Relaxed structures from a DFT study of an adlayer of atomic Si on Si-terminated PtSi(011) (axes b < a < c)

They can include metastable forms and reference structures, such as a clean host or a free molecule. Learned potentials proposed many of the starting structures, and made any amorphous part.

A slab (Pt48Si56), relaxed in rev-vdW-DF2 with the first 48 atoms held:
104
Lattice="13.2958 0 0 -5.9615 11.8844 0 0 0 25" pbc="T T F"
Si 6.135 1.099 6
Si 12.101 1.52 6
Si 1.321 4.07 6
Si 7.286 4.491 6
Si -3.494 7.041 6
Si 2.472 7.462 6
Si 4.988 10.012 6
Si -2.342 10.433 6
Pt 3.877 0.831 6.859
Pt 8.06 2.352 6.859
Pt -0.938 3.802 6.859
Pt 3.245 5.323 6.859
Pt 7.544 6.773 6.859
Pt -1.569 8.294 6.859
Pt 2.729 9.744 6.859
Pt 6.912 11.265 6.859
Pt 10.164 0.376 7.21
Pt 1.167 1.826 7.21
Pt 5.35 3.347 7.21
Pt 9.648 4.797 7.21
Pt 0.535 6.318 7.21
Pt 4.834 7.768 7.21
Pt -4.279 9.289 7.21
Pt 0.019 10.739 7.21
Si 7.906 0.108 8.069
Si 10.422 2.658 8.069
Si 3.091 3.079 8.069
Si 5.607 5.629 8.069
Si -1.723 6.051 8.069
Si 0.793 8.601 8.069
Si 6.758 9.022 8.069
Si -4.021 11.572 8.069
Si 4.608 0.151 9.099
Si 7.124 2.701 9.099
Si -0.206 3.122 9.099
Si 2.31 5.672 9.099
Si 8.275 6.093 9.099
Si -2.505 8.643 9.099
Si 3.461 9.065 9.099
Si 5.977 11.615 9.099
Pt 0.567 0.984 9.958
Pt 4.866 2.433 9.958
Pt 9.049 3.955 9.958
Pt 0.051 5.405 9.958
Pt 4.234 6.926 9.958
Pt 8.533 8.376 9.958
Pt -0.58 9.897 9.958
Pt 3.719 11.347 9.958
Pt 6.955 0.454 10.235
Pt 5.816 9.379 10.25
Pt 11.183 1.977 10.32
Pt 2.156 3.424 10.277
Pt 6.365 4.958 10.288
Pt -2.69 6.399 10.269
Pt 1.53 7.909 10.298
Pt -3.287 10.886 10.327
Si 8.924 1.665 11.098
Si -1.926 4.282 11.123
Si 4.098 4.651 11.108
Si 6.58 7.244 11.137
Si 2.853 1.282 11.246
Si -0.723 7.603 11.171
Si 1.785 10.176 11.159
Si 7.768 10.593 11.183
Si 8.073 4.21 12.235
Si 3.165 7.163 12.23
Si 9.182 7.635 12.244
Si -1.643 10.164 12.215
Si 4.417 10.614 12.225
Si -0.417 1.284 12.274
Si 5.467 1.694 12.251
Si 0.729 4.642 12.272
Pt 5.164 8.405 12.842
Pt 0.383 11.363 12.826
Pt 5.757 4.01 12.936
Pt 10.526 1.014 13.101
Pt 1.559 2.451 13.07
Pt 9.983 5.441 13.064
Pt 0.879 6.938 13.085
Pt 7.793 1.918 13.197
Pt -1.221 3.471 13.246
Pt 3.025 4.927 13.221
Pt -3.88 9.932 13.165
Pt 7.24 6.41 13.285
Pt 6.707 10.948 13.298
Pt -1.772 7.913 13.358
Pt 2.466 9.366 13.475
Pt 3.648 0.516 13.563
Si 1.282 0.273 14.217
Si 9.799 3.19 14.221
Si 0.138 9.254 14.19
Si 2.831 11.635 14.223
Si 3.858 2.867 14.281
Si -0.827 5.655 14.319
Si 4.932 6.139 14.339
Si 8.003 8.311 14.635
Si 3.952 8.261 15.144
Si 6.014 9.472 15.066
Si -0.755 11.347 15.161
Si -2.857 6.46 15.327
Si -3.057 8.869 15.446
Si 5.562 4.105 15.502
Si 7.213 0.773 15.557
Si 7.765 3.038 15.567

A slab (Pt48Si56), relaxed in rev-vdW-DF2 with the first 48 atoms held:
104
Lattice="13.2958 0 0 -5.9615 11.8844 0 0 0 25" pbc="T T F"
Si 6.135 1.099 6
Si 12.101 1.52 6
Si 1.321 4.07 6
Si 7.286 4.491 6
Si -3.494 7.041 6
Si 2.472 7.462 6
Si 4.988 10.012 6
Si -2.342 10.433 6
Pt 3.877 0.831 6.859
Pt 8.06 2.352 6.859
Pt -0.938 3.802 6.859
Pt 3.245 5.323 6.859
Pt 7.544 6.773 6.859
Pt -1.569 8.294 6.859
Pt 2.729 9.744 6.859
Pt 6.912 11.265 6.859
Pt 10.164 0.376 7.21
Pt 1.167 1.826 7.21
Pt 5.35 3.347 7.21
Pt 9.648 4.797 7.21
Pt 0.535 6.318 7.21
Pt 4.834 7.768 7.21
Pt -4.279 9.289 7.21
Pt 0.019 10.739 7.21
Si 7.906 0.108 8.069
Si 10.422 2.658 8.069
Si 3.091 3.079 8.069
Si 5.607 5.629 8.069
Si -1.723 6.051 8.069
Si 0.793 8.601 8.069
Si 6.758 9.022 8.069
Si -4.021 11.572 8.069
Si 4.608 0.151 9.099
Si 7.124 2.701 9.099
Si -0.206 3.122 9.099
Si 2.31 5.672 9.099
Si 8.275 6.093 9.099
Si -2.505 8.643 9.099
Si 3.461 9.065 9.099
Si 5.977 11.615 9.099
Pt 0.567 0.984 9.958
Pt 4.866 2.433 9.958
Pt 9.049 3.955 9.958
Pt 0.051 5.405 9.958
Pt 4.234 6.926 9.958
Pt 8.533 8.376 9.958
Pt -0.58 9.897 9.958
Pt 3.719 11.347 9.958
Pt 6.952 0.447 10.271
Pt 11.175 1.963 10.313
Pt 2.151 3.433 10.278
Pt 6.357 4.961 10.272
Pt -2.68 6.399 10.25
Pt 1.557 7.907 10.303
Pt 5.816 9.377 10.276
Pt -3.283 10.885 10.293
Si 8.924 1.646 11.133
Si -1.911 4.264 11.112
Si 4.097 4.66 11.134
Si -0.688 7.593 11.087
Si 2.84 1.289 11.203
Si 6.566 7.226 11.202
Si 1.731 10.206 11.157
Si 7.771 10.591 11.17
Si 5.479 1.711 12.223
Si 8.081 4.207 12.186
Si 9.152 7.656 12.227
Si -1.572 10.166 12.231
Si -0.431 1.214 12.29
Si 0.764 4.6 12.271
Si 3.195 7.172 12.312
Si 4.389 10.564 12.253
Pt 10.016 5.471 12.926
Pt 5.817 4.046 12.951
Pt 5.183 8.359 12.97
Pt 0.346 11.411 13.011
Pt 10.515 0.957 13.115
Pt 1.531 2.429 13.059
Pt 0.888 6.882 13.109
Pt -3.849 9.953 13.062
Pt 7.809 1.964 13.246
Pt -1.217 3.416 13.23
Pt -1.771 7.872 13.199
Pt 3.068 4.897 13.265
Pt 2.419 9.377 13.29
Pt 6.704 10.856 13.323
Pt 3.6 0.569 13.473
Pt 7.303 6.47 13.47
Si 1.258 0.25 14.217
Si 9.82 3.172 14.171
Si -0.9 5.626 14.221
Si 4.958 6.202 14.317
Si 0.169 9.077 14.266
Si 2.759 11.612 14.261
Si 3.956 2.888 14.378
Si 7.88 8.64 14.583
Si 8.53 5.015 15.142
Si 5.717 9.427 15.199
Si -0.916 11.546 15.207
Si 6.354 3.247 15.317
Si -3.025 8.765 15.276
Si -2.789 6.398 15.415
Si 7.057 0.88 15.507
Si -0.995 9.497 16.368

A slab (Pt48Si60), relaxed in rev-vdW-DF2 with the first 48 atoms held:
108
Lattice="13.2958 0 0 -5.9615 11.8844 0 0 0 25" pbc="T T F"
Si 6.135 1.099 6
Si 12.101 1.52 6
Si 1.321 4.07 6
Si 7.286 4.491 6
Si -3.494 7.041 6
Si 2.472 7.462 6
Si 4.988 10.012 6
Si -2.342 10.433 6
Pt 3.877 0.831 6.859
Pt 8.06 2.352 6.859
Pt -0.938 3.802 6.859
Pt 3.245 5.323 6.859
Pt 7.544 6.773 6.859
Pt -1.569 8.294 6.859
Pt 2.729 9.744 6.859
Pt 6.912 11.265 6.859
Pt 10.164 0.376 7.21
Pt 1.167 1.826 7.21
Pt 5.35 3.347 7.21
Pt 9.648 4.797 7.21
Pt 0.535 6.318 7.21
Pt 4.834 7.768 7.21
Pt -4.279 9.289 7.21
Pt 0.019 10.739 7.21
Si 7.906 0.108 8.069
Si 10.422 2.658 8.069
Si 3.091 3.079 8.069
Si 5.607 5.629 8.069
Si -1.723 6.051 8.069
Si 0.793 8.601 8.069
Si 6.758 9.022 8.069
Si -4.021 11.572 8.069
Si 4.608 0.151 9.099
Si 7.124 2.701 9.099
Si -0.206 3.122 9.099
Si 2.31 5.672 9.099
Si 8.275 6.093 9.099
Si -2.505 8.643 9.099
Si 3.461 9.065 9.099
Si 5.977 11.615 9.099
Pt 0.567 0.984 9.958
Pt 4.866 2.433 9.958
Pt 9.049 3.955 9.958
Pt 0.051 5.405 9.958
Pt 4.234 6.926 9.958
Pt 8.533 8.376 9.958
Pt -0.58 9.897 9.958
Pt 3.719 11.347 9.958
Pt 2.158 3.424 10.235
Pt 5.843 9.398 10.204
Pt 6.95 0.432 10.271
Pt 11.151 1.974 10.313
Pt 6.351 4.971 10.298
Pt -2.683 6.406 10.306
Pt 1.528 7.911 10.314
Pt -3.26 10.882 10.32
Si 8.878 1.688 11.144
Si -0.713 7.607 11.124
Si 7.805 10.569 11.141
Si 2.901 1.273 11.228
Si -1.936 4.263 11.203
Si 4.066 4.67 11.152
Si 6.593 7.23 11.206
Si 1.759 10.188 11.229
Si -0.44 1.202 12.222
Si 7.974 4.235 12.212
Si 0.667 4.698 12.206
Si 3.099 7.183 12.238
Si -1.584 10.145 12.241
Si 4.371 10.645 12.209
Si 5.49 1.698 12.254
Si 9.035 7.663 12.387
Pt 5.059 8.453 12.69
Pt 1.501 2.538 12.864
Pt 10.511 1.001 13.037
Pt 5.65 4.036 12.973
Pt 9.927 5.389 13.005
Pt 0.358 11.381 13.017
Pt 0.83 6.961 13.13
Pt -3.832 9.992 13.08
Pt -1.849 7.853 13.22
Pt 6.723 10.87 13.21
Pt 7.754 2.029 13.284
Pt 2.947 4.978 13.347
Pt -1.146 3.393 13.449
Pt 3.514 0.635 13.609
Pt 6.992 6.611 13.623
Pt 2.503 9.425 13.552
Si 9.924 3.107 14.168
Si 3.908 2.865 14.259
Si 0.188 9.124 14.292
Si 2.809 11.707 14.312
Si 1.249 0.135 14.477
Si -0.552 5.525 14.582
Si 4.782 6.106 14.568
Si 6.53 8.795 14.71
Si 0.324 2.307 15.094
Si 8.479 5.494 15.079
Si 4.178 8.374 15.084
Si -0.846 11.712 15.225
Si 1.495 4.374 15.439
Si -2.618 6.457 15.4
Si -2.686 8.834 15.404
Si 7.187 1.046 15.544
Si -4.815 9.888 15.508
Si 8.299 3.173 15.779
Si 3.781 4.429 16.031
Si -0.723 9.684 16.427

A slab (Pt48Si60), relaxed in rev-vdW-DF2 with the first 48 atoms held:
108
Lattice="13.2958 0 0 -5.9615 11.8844 0 0 0 25" pbc="T T F"
Si 6.135 1.099 6
Si 12.101 1.52 6
Si 1.321 4.07 6
Si 7.286 4.491 6
Si -3.494 7.041 6
Si 2.472 7.462 6
Si 4.988 10.012 6
Si -2.342 10.433 6
Pt 3.877 0.831 6.859
Pt 8.06 2.352 6.859
Pt -0.938 3.802 6.859
Pt 3.245 5.323 6.859
Pt 7.544 6.773 6.859
Pt -1.569 8.294 6.859
Pt 2.729 9.744 6.859
Pt 6.912 11.265 6.859
Pt 10.164 0.376 7.21
Pt 1.167 1.826 7.21
Pt 5.35 3.347 7.21
Pt 9.648 4.797 7.21
Pt 0.535 6.318 7.21
Pt 4.834 7.768 7.21
Pt -4.279 9.289 7.21
Pt 0.019 10.739 7.21
Si 7.906 0.108 8.069
Si 10.422 2.658 8.069
Si 3.091 3.079 8.069
Si 5.607 5.629 8.069
Si -1.723 6.051 8.069
Si 0.793 8.601 8.069
Si 6.758 9.022 8.069
Si -4.021 11.572 8.069
Si 4.608 0.151 9.099
Si 7.124 2.701 9.099
Si -0.206 3.122 9.099
Si 2.31 5.672 9.099
Si 8.275 6.093 9.099
Si -2.505 8.643 9.099
Si 3.461 9.065 9.099
Si 5.977 11.615 9.099
Pt 0.567 0.984 9.958
Pt 4.866 2.433 9.958
Pt 9.049 3.955 9.958
Pt 0.051 5.405 9.958
Pt 4.234 6.926 9.958
Pt 8.533 8.376 9.958
Pt -0.58 9.897 9.958
Pt 3.719 11.347 9.958
Pt 6.949 0.433 10.272
Pt 11.155 1.98 10.315
Pt 2.156 3.427 10.252
Pt 6.361 4.977 10.295
Pt -2.673 6.397 10.297
Pt 1.546 7.918 10.321
Pt 5.824 9.36 10.257
Pt -3.276 10.882 10.33
Si 8.881 1.683 11.145
Si 4.081 4.676 11.145
Si -0.7 7.611 11.108
Si 2.912 1.274 11.193
Si -1.91 4.261 11.216
Si 6.584 7.231 11.245
Si 1.739 10.198 11.225
Si 7.772 10.58 11.154
Si -0.458 1.251 12.187
Si 5.535 1.697 12.236
Si 7.998 4.222 12.211
Si 0.7 4.694 12.208
Si 3.168 7.21 12.247
Si -1.62 10.175 12.242
Si 4.365 10.585 12.208
Si 9.124 7.638 12.267
Pt 1.542 2.517 12.884
Pt 5.688 4.017 12.948
Pt 5.165 8.448 12.887
Pt 10.503 0.974 13.028
Pt 9.961 5.382 12.982
Pt 0.35 11.395 13.034
Pt 0.858 6.95 13.113
Pt -1.822 7.883 13.199
Pt -3.914 9.961 13.165
Pt 7.796 2.017 13.305
Pt 6.705 10.96 13.266
Pt 3.005 4.995 13.354
Pt -1.128 3.398 13.478
Pt 2.429 9.401 13.531
Pt 3.571 0.614 13.581
Pt 7.198 6.499 13.608
Si 1.246 0.333 14.207
Si 9.934 3.079 14.186
Si 3.969 2.867 14.276
Si 0.111 9.119 14.285
Si 2.805 11.661 14.309
Si 4.904 6.222 14.451
Si -0.427 5.502 14.611
Si 8.021 8.545 14.742
Si 8.596 5.332 15.148
Si 5.978 9.626 15.121
Si 0.366 2.388 15.167
Si 3.949 8.364 15.172
Si -2.525 6.399 15.33
Si -0.861 11.686 15.25
Si -2.911 8.745 15.366
Si 7.182 1.002 15.519
Si 1.613 4.41 15.465
Si 8.47 3.06 15.972
Si 3.916 4.527 15.987
Si -0.911 9.618 16.422

A slab (Pt48Si60), relaxed in rev-vdW-DF2 with the first 48 atoms held:
108
Lattice="13.2958 0 0 -5.9615 11.8844 0 0 0 25" pbc="T T F"
Si 6.135 1.099 6
Si 12.101 1.52 6
Si 1.321 4.07 6
Si 7.286 4.491 6
Si -3.494 7.041 6
Si 2.472 7.462 6
Si 4.988 10.012 6
Si -2.342 10.433 6
Pt 3.877 0.831 6.859
Pt 8.06 2.352 6.859
Pt -0.938 3.802 6.859
Pt 3.245 5.323 6.859
Pt 7.544 6.773 6.859
Pt -1.569 8.294 6.859
Pt 2.729 9.744 6.859
Pt 6.912 11.265 6.859
Pt 10.164 0.376 7.21
Pt 1.167 1.826 7.21
Pt 5.35 3.347 7.21
Pt 9.648 4.797 7.21
Pt 0.535 6.318 7.21
Pt 4.834 7.768 7.21
Pt -4.279 9.289 7.21
Pt 0.019 10.739 7.21
Si 7.906 0.108 8.069
Si 10.422 2.658 8.069
Si 3.091 3.079 8.069
Si 5.607 5.629 8.069
Si -1.723 6.051 8.069
Si 0.793 8.601 8.069
Si 6.758 9.022 8.069
Si -4.021 11.572 8.069
Si 4.608 0.151 9.099
Si 7.124 2.701 9.099
Si -0.206 3.122 9.099
Si 2.31 5.672 9.099
Si 8.275 6.093 9.099
Si -2.505 8.643 9.099
Si 3.461 9.065 9.099
Si 5.977 11.615 9.099
Pt 0.567 0.984 9.958
Pt 4.866 2.433 9.958
Pt 9.049 3.955 9.958
Pt 0.051 5.405 9.958
Pt 4.234 6.926 9.958
Pt 8.533 8.376 9.958
Pt -0.58 9.897 9.958
Pt 3.719 11.347 9.958
Pt -2.686 6.411 10.25
Pt 5.828 9.375 10.243
Pt 6.941 0.435 10.278
Pt 11.162 1.98 10.347
Pt 2.147 3.424 10.275
Pt 6.345 4.958 10.321
Pt 1.539 7.913 10.321
Pt -3.251 10.891 10.323
Si 8.901 1.645 11.114
Si -1.925 4.286 11.132
Si -0.709 7.602 11.11
Si 7.804 10.578 11.063
Si 2.884 1.294 11.217
Si 4.082 4.649 11.178
Si 6.594 7.217 11.233
Si 1.725 10.191 11.233
Si -0.513 1.244 12.227
Si 5.473 1.698 12.243
Si 8.023 4.165 12.193
Si 0.697 4.659 12.217
Si 3.142 7.154 12.209
Si -1.64 10.157 12.233
Si 9.106 7.655 12.254
Si 4.307 10.682 12.281
Pt 5.103 8.395 12.794
Pt 9.943 5.437 12.889
Pt 1.463 2.47 13.006
Pt 0.305 11.355 13.012
Pt 5.779 4.019 13.068
Pt 0.882 6.937 13.149
Pt -3.937 9.973 13.132
Pt 6.612 10.814 13.076
Pt -1.841 7.883 13.19
Pt 7.828 1.899 13.257
Pt -1.237 3.453 13.259
Pt 3.045 4.938 13.366
Pt 3.551 0.626 13.544
Pt 2.42 9.419 13.545
Pt 7.293 6.455 13.608
Pt 10.615 0.972 13.691
Si 1.178 0.281 14.168
Si 9.786 3.197 14.184
Si 4.927 6.325 14.191
Si 0.076 9.1 14.271
Si 2.72 11.644 14.417
Si 4.137 2.793 14.608
Si -0.638 5.438 14.573
Si 7.944 8.563 14.684
Si 4.028 8.408 15.121
Si 8.583 5.018 15.193
Si -0.969 11.567 15.22
Si 1.965 3.492 15.268
Si -2.681 6.37 15.27
Si -3.02 8.713 15.337
Si 6.021 9.723 15.322
Si 12.289 0.205 15.379
Si 6.6 3.222 15.379
Si 1.615 5.872 15.438
Si 7.007 0.877 15.598
Si -1.01 9.517 16.405

A slab (Pt48Si60), relaxed in rev-vdW-DF2 with the first 48 atoms held:
108
Lattice="13.2958 0 0 -5.9615 11.8844 0 0 0 25" pbc="T T F"
Si 6.135 1.099 6
Si 12.101 1.52 6
Si 1.321 4.07 6
Si 7.286 4.491 6
Si -3.494 7.041 6
Si 2.472 7.462 6
Si 4.988 10.012 6
Si -2.342 10.433 6
Pt 3.877 0.831 6.859
Pt 8.06 2.352 6.859
Pt -0.938 3.802 6.859
Pt 3.245 5.323 6.859
Pt 7.544 6.773 6.859
Pt -1.569 8.294 6.859
Pt 2.729 9.744 6.859
Pt 6.912 11.265 6.859
Pt 10.164 0.376 7.21
Pt 1.167 1.826 7.21
Pt 5.35 3.347 7.21
Pt 9.648 4.797 7.21
Pt 0.535 6.318 7.21
Pt 4.834 7.768 7.21
Pt -4.279 9.289 7.21
Pt 0.019 10.739 7.21
Si 7.906 0.108 8.069
Si 10.422 2.658 8.069
Si 3.091 3.079 8.069
Si 5.607 5.629 8.069
Si -1.723 6.051 8.069
Si 0.793 8.601 8.069
Si 6.758 9.022 8.069
Si -4.021 11.572 8.069
Si 4.608 0.151 9.099
Si 7.124 2.701 9.099
Si -0.206 3.122 9.099
Si 2.31 5.672 9.099
Si 8.275 6.093 9.099
Si -2.505 8.643 9.099
Si 3.461 9.065 9.099
Si 5.977 11.615 9.099
Pt 0.567 0.984 9.958
Pt 4.866 2.433 9.958
Pt 9.049 3.955 9.958
Pt 0.051 5.405 9.958
Pt 4.234 6.926 9.958
Pt 8.533 8.376 9.958
Pt -0.58 9.897 9.958
Pt 3.719 11.347 9.958
Pt 2.165 3.451 10.222
Pt 6.947 0.454 10.278
Pt 11.157 1.984 10.334
Pt 6.349 4.97 10.331
Pt -2.669 6.394 10.264
Pt 1.531 7.915 10.334
Pt 5.825 9.365 10.26
Pt -3.289 10.883 10.334
Si 8.899 1.672 11.127
Si -0.724 7.615 11.096
Si 2.942 1.271 11.175
Si -1.869 4.254 11.245
Si 4.101 4.652 11.157
Si 1.722 10.207 11.216
Si 7.761 10.586 11.164
Si 6.596 7.232 11.257
Si -0.555 1.226 12.191
Si 8.019 4.2 12.177
Si 0.691 4.709 12.241
Si 3.165 7.189 12.205
Si -1.681 10.19 12.222
Si 4.309 10.622 12.242
Si 5.392 1.785 12.345
Si 9.108 7.669 12.264
Pt 1.448 2.449 12.721
Pt 9.983 5.397 12.891
Pt 5.13 8.42 12.876
Pt 0.268 11.39 12.98
Pt 10.467 1.05 13.115
Pt 5.776 4.115 13.059
Pt 0.885 7.011 13.137
Pt 7.734 1.949 13.245
Pt -1.864 7.909 13.172
Pt -3.964 9.985 13.188
Pt 3.005 4.947 13.322
Pt 6.599 10.909 13.251
Pt 2.406 9.456 13.528
Pt 3.515 0.688 13.608
Pt -1.073 3.47 13.582
Pt 7.32 6.502 13.601
Si 1.151 0.275 14.186
Si 9.912 3.196 14.211
Si 0.056 9.166 14.24
Si 2.716 11.728 14.289
Si 4.971 6.268 14.359
Si 2.962 2.816 14.741
Si -0.455 5.54 14.737
Si 7.962 8.534 14.782
Si 8.705 5.08 15.143
Si 5.876 9.573 15.137
Si 0.598 2.406 15.166
Si 3.806 8.26 15.173
Si -0.91 11.692 15.215
Si 6.957 3.32 15.276
Si 1.885 6.012 15.312
Si -2.581 6.431 15.259
Si -2.989 8.771 15.354
Si 4.731 4.198 15.53
Si 7.119 0.969 15.687
Si -0.972 9.619 16.382

A slab (Pt48Si64), relaxed in rev-vdW-DF2 with the first 48 atoms held:
112
Lattice="13.2958 0 0 -5.9615 11.8844 0 0 0 25" pbc="T T F"
Si 6.135 1.099 6
Si 12.101 1.52 6
Si 1.321 4.07 6
Si 7.286 4.491 6
Si -3.494 7.041 6
Si 2.472 7.462 6
Si 4.988 10.012 6
Si -2.342 10.433 6
Pt 3.877 0.831 6.859
Pt 8.06 2.352 6.859
Pt -0.938 3.802 6.859
Pt 3.245 5.323 6.859
Pt 7.544 6.773 6.859
Pt -1.569 8.294 6.859
Pt 2.729 9.744 6.859
Pt 6.912 11.265 6.859
Pt 10.164 0.376 7.21
Pt 1.167 1.826 7.21
Pt 5.35 3.347 7.21
Pt 9.648 4.797 7.21
Pt 0.535 6.318 7.21
Pt 4.834 7.768 7.21
Pt -4.279 9.289 7.21
Pt 0.019 10.739 7.21
Si 7.906 0.108 8.069
Si 10.422 2.658 8.069
Si 3.091 3.079 8.069
Si 5.607 5.629 8.069
Si -1.723 6.051 8.069
Si 0.793 8.601 8.069
Si 6.758 9.022 8.069
Si -4.021 11.572 8.069
Si 4.608 0.151 9.099
Si 7.124 2.701 9.099
Si -0.206 3.122 9.099
Si 2.31 5.672 9.099
Si 8.275 6.093 9.099
Si -2.505 8.643 9.099
Si 3.461 9.065 9.099
Si 5.977 11.615 9.099
Pt 0.567 0.984 9.958
Pt 4.866 2.433 9.958
Pt 9.049 3.955 9.958
Pt 0.051 5.405 9.958
Pt 4.234 6.926 9.958
Pt 8.533 8.376 9.958
Pt -0.58 9.897 9.958
Pt 3.719 11.347 9.958
Pt 6.96 0.443 10.286
Pt 11.173 1.984 10.34
Pt 2.145 3.414 10.286
Pt 6.359 4.955 10.34
Pt -2.669 6.385 10.286
Pt 1.544 7.926 10.34
Pt 5.812 9.356 10.286
Pt -3.27 10.897 10.34
Si 8.919 1.67 11.091
Si 4.105 4.641 11.091
Si -0.71 7.612 11.091
Si 7.772 10.583 11.091
Si 2.887 1.289 11.26
Si -1.927 4.26 11.26
Si 6.554 7.231 11.26
Si 1.74 10.202 11.26
Si -0.498 1.23 12.199
Si 5.461 1.703 12.226
Si 7.984 4.201 12.199
Si 0.647 4.675 12.226
Si 3.169 7.172 12.199
Si 9.128 7.646 12.226
Si -1.645 10.143 12.199
Si 4.314 10.617 12.226
Pt 1.421 2.423 12.98
Pt 9.903 5.394 12.98
Pt 5.088 8.365 12.98
Pt 0.274 11.336 12.98
Pt 10.533 1.09 13.149
Pt 5.719 4.061 13.149
Pt 0.905 7.032 13.149
Pt -3.91 10.003 13.149
Pt 7.788 1.934 13.171
Pt 2.974 4.905 13.171
Pt -1.84 7.876 13.171
Pt 6.641 10.847 13.171
Pt 3.602 0.623 13.623
Pt -1.213 3.594 13.623
Pt 7.269 6.565 13.623
Pt 2.454 9.536 13.623
Si 1.242 0.228 14.28
Si 9.723 3.199 14.28
Si 4.909 6.17 14.28
Si 0.094 9.141 14.28
Si 4.314 2.681 14.699
Si -0.501 5.652 14.699
Si 7.981 8.624 14.699
Si 3.167 11.595 14.699
Si 7.111 0.67 15.306
Si 0.206 2.583 15.257
Si 6.647 2.965 15.307
Si 2.297 3.641 15.306
Si 8.688 5.554 15.257
Si 1.833 5.936 15.307
Si -2.517 6.612 15.306
Si 3.873 8.525 15.257
Si -2.982 8.907 15.307
Si 5.964 9.583 15.306
Si -0.941 11.496 15.257
Si 5.5 11.878 15.307
Si 0.169 0.599 16.468
Si 8.651 3.57 16.468
Si 3.837 6.541 16.468
Si -0.978 9.512 16.468

A slab (Pt48Si64), relaxed in rev-vdW-DF2 with the first 48 atoms held:
112
Lattice="13.2958 0 0 -5.9615 11.8844 0 0 0 25" pbc="T T F"
Si 6.135 1.099 6
Si 12.101 1.52 6
Si 1.321 4.07 6
Si 7.286 4.491 6
Si -3.494 7.041 6
Si 2.472 7.462 6
Si 4.988 10.012 6
Si -2.342 10.433 6
Pt 3.877 0.831 6.859
Pt 8.06 2.352 6.859
Pt -0.938 3.802 6.859
Pt 3.245 5.323 6.859
Pt 7.544 6.773 6.859
Pt -1.569 8.294 6.859
Pt 2.729 9.744 6.859
Pt 6.912 11.265 6.859
Pt 10.164 0.376 7.21
Pt 1.167 1.826 7.21
Pt 5.35 3.347 7.21
Pt 9.648 4.797 7.21
Pt 0.535 6.318 7.21
Pt 4.834 7.768 7.21
Pt -4.279 9.289 7.21
Pt 0.019 10.739 7.21
Si 7.906 0.108 8.069
Si 10.422 2.658 8.069
Si 3.091 3.079 8.069
Si 5.607 5.629 8.069
Si -1.723 6.051 8.069
Si 0.793 8.601 8.069
Si 6.758 9.022 8.069
Si -4.021 11.572 8.069
Si 4.608 0.151 9.099
Si 7.124 2.701 9.099
Si -0.206 3.122 9.099
Si 2.31 5.672 9.099
Si 8.275 6.093 9.099
Si -2.505 8.643 9.099
Si 3.461 9.065 9.099
Si 5.977 11.615 9.099
Pt 0.567 0.984 9.958
Pt 4.866 2.433 9.958
Pt 9.049 3.955 9.958
Pt 0.051 5.405 9.958
Pt 4.234 6.926 9.958
Pt 8.533 8.376 9.958
Pt -0.58 9.897 9.958
Pt 3.719 11.347 9.958
Pt 6.973 0.459 10.337
Pt 11.155 1.998 10.276
Pt 2.17 3.45 10.28
Pt 6.338 4.949 10.28
Pt -2.642 6.413 10.279
Pt 1.547 7.937 10.275
Pt 5.839 9.393 10.283
Pt -3.286 10.912 10.333
Si 8.887 1.7 11.223
Si -1.907 4.256 11.21
Si 4.082 4.657 11.229
Si 6.575 7.216 11.178
Si -0.692 7.618 11.174
Si 1.77 10.2 11.229
Si 7.754 10.635 11.243
Si 2.879 1.302 11.257
Si -0.409 1.245 12.222
Si 5.431 1.635 12.218
Si 8.064 4.17 12.208
Si 0.69 4.696 12.216
Si 3.332 7.152 12.229
Si 9.216 7.631 12.2
Si -1.555 10.121 12.173
Si 4.407 10.616 12.221
Pt 10.6 1.032 12.896
Pt 1.456 2.566 12.903
Pt 5.784 3.893 12.895
Pt 9.972 5.478 12.891
Pt 1.063 6.97 12.937
Pt 5.262 8.468 12.937
Pt -3.784 9.906 13.025
Pt 0.298 11.401 13.006
Pt -1.668 7.846 13.413
Pt 7.903 1.982 13.535
Pt -1.237 3.556 13.516
Pt 3.126 4.959 13.539
Pt 7.237 6.355 13.481
Pt 2.565 9.45 13.495
Pt 6.709 10.946 13.532
Pt 3.455 0.59 13.623
Si 7.566 8.662 14.078
Si 0.227 9.183 14.338
Si 9.723 3.416 14.51
Si 2.769 11.713 14.511
Si 1.241 0.384 14.598
Si 3.983 2.784 14.558
Si -0.787 5.753 14.553
Si 4.958 6.281 14.554
Si 0.415 2.534 15.242
Si 6.282 2.957 15.243
Si 8.902 5.565 15.235
Si -1.032 11.281 15.166
Si 10.964 0.279 15.258
Si 1.493 6.02 15.271
Si 4.201 8.465 15.261
Si -2.664 9.303 15.301
Si -2.481 6.928 15.81
Si -5.002 10.127 15.811
Si 6.909 0.712 15.871
Si 2.288 3.875 15.936
Si 11.441 2.496 16.008
Si 6.654 5.235 15.978
Si 1.88 8.322 15.96
Si 5.845 10.123 16.001
